Relaxed structures: Pnnm InS(100) on F-43m ZnS(110)

1 cell of InS(100) on 2 of ZnS(110), with [001] along [1-10]; the film is strained by +0.4% and −4.0% in the plane and +2.3% along its normal. The learned potential PET-MAD placed the film on the substrate, for up to three pairs of terminations. DFT then relaxed up to 6 Å on each side of the interface, with the rest of the substrate held and the rest of the film rigid, and the same atoms of each slab alone.

The interface (20 In, 40 S and 20 Zn atoms), relaxed in r2SCAN+rVV10:
80
Lattice="3.7975 0 0 0 10.7409 0 0 0 57.6" pbc="T T F"
S 3.796 4.121 6.865
S 3.796 9.491 6.865
Zn 1.896 3.067 7.43
Zn 1.896 8.438 7.43
Zn 0.002 5.366 8.805
Zn 0.002 10.737 8.805
S 1.9 1.343 8.907
S 1.9 6.714 8.907
Zn 1.9 2.696 10.813
S 0.001 4.047 10.764
Zn 1.9 8.066 10.813
S 0.001 9.418 10.764
Zn 0 0 12.684
S 1.899 1.343 12.684
Zn 0 5.37 12.684
S 1.899 6.713 12.684
Zn 1.899 2.685 14.583
S 0 4.028 14.583
Zn 1.899 8.056 14.583
S 0 9.398 14.583
Zn 0 0 16.481
S 1.899 1.343 16.481
Zn 0 5.37 16.481
S 1.899 6.713 16.481
Zn 1.899 2.685 18.38
S 0 4.028 18.38
Zn 1.899 8.056 18.38
S 0 9.398 18.38
Zn 0.009 5.389 20.248
Zn 0.009 0.019 20.252
S 1.907 1.358 20.307
S 1.907 6.736 20.299
S 0.018 3.96 22.124
S 0.016 9.461 22.146
Zn 1.917 2.66 22.259
Zn 1.914 8.097 22.253
Zn 0.023 5.683 23.584
Zn 0.027 0.097 24.042
S 1.922 6.709 24.109
S 1.925 1.467 24.309
S 0.038 9.083 25.523
In 1.937 9.535 27.004
In 1.935 1.578 27.053
S 0.038 3.151 27.601
S 1.95 7.079 27.681
In 0.052 6.821 29.232
S 0.057 9.287 29.939
In 0.049 4.161 29.952
S 1.948 3.435 31.46
In 1.956 9.461 31.568
S 1.956 6.992 32.196
In 1.957 1.258 32.665
In 0.059 6.63 33.832
S 0.057 1.613 34.325
S 0.053 9.087 34.467
In 0.053 4.07 34.956
In 1.95 9.439 36.128
S 1.953 3.714 36.617
S 1.956 6.982 36.761
In 1.957 1.258 37.256
In 0.059 6.63 38.424
S 0.057 1.613 38.916
S 0.053 9.087 39.059
In 0.053 4.07 39.548
In 1.95 9.439 40.72
S 1.953 3.714 41.209
S 1.956 6.982 41.352
In 1.957 1.258 41.848
In 0.059 6.63 43.015
S 0.057 1.613 43.508
S 0.053 9.087 43.651
In 0.059 4.052 44.073
In 1.951 9.592 45.269
S 1.96 3.765 45.751
S 1.961 7.282 46.336
In 1.959 1.325 46.613
In 0.063 5.935 47.384
S 0.061 1.521 48.222
In 0.061 3.83 49.343
S 1.959 4.113 50.761

The strained slab of Pnnm InS(100) alone (20 In and 20 S atoms), relaxed in r2SCAN+rVV10:
40
Lattice="3.7975 0 0 0 10.7409 0 0 0 40.32" pbc="T T F"
S 0.084 9.396 7.19
In 1.983 9.178 8.615
S 1.982 6.87 9.771
In 1.987 0.545 10.571
In 0.083 6.669 11.361
S 0.087 1.872 11.639
S 0.082 9.089 12.255
In 0.083 4.182 12.697
In 1.981 9.416 13.916
S 1.982 3.678 14.325
S 1.981 6.976 14.539
In 1.982 1.249 15.013
In 0.084 6.622 16.18
S 0.082 1.604 16.673
S 0.078 9.079 16.815
In 0.078 4.061 17.304
In 1.975 9.431 18.476
S 1.978 3.705 18.965
S 1.981 6.973 19.109
In 1.982 1.249 19.604
In 0.084 6.622 20.771
S 0.082 1.604 21.264
S 0.078 9.079 21.407
In 0.078 4.061 21.896
In 1.975 9.431 23.068
S 1.978 3.705 23.556
S 1.981 6.973 23.7
In 1.982 1.249 24.196
In 0.084 6.622 25.363
S 0.082 1.604 25.856
S 0.078 9.079 25.998
In 0.084 4.043 26.42
In 1.976 9.583 27.616
S 1.984 3.756 28.099
S 1.986 7.273 28.684
In 1.984 1.316 28.961
In 0.088 5.926 29.732
S 0.085 1.512 30.57
In 0.086 3.822 31.69
S 1.984 4.104 33.109
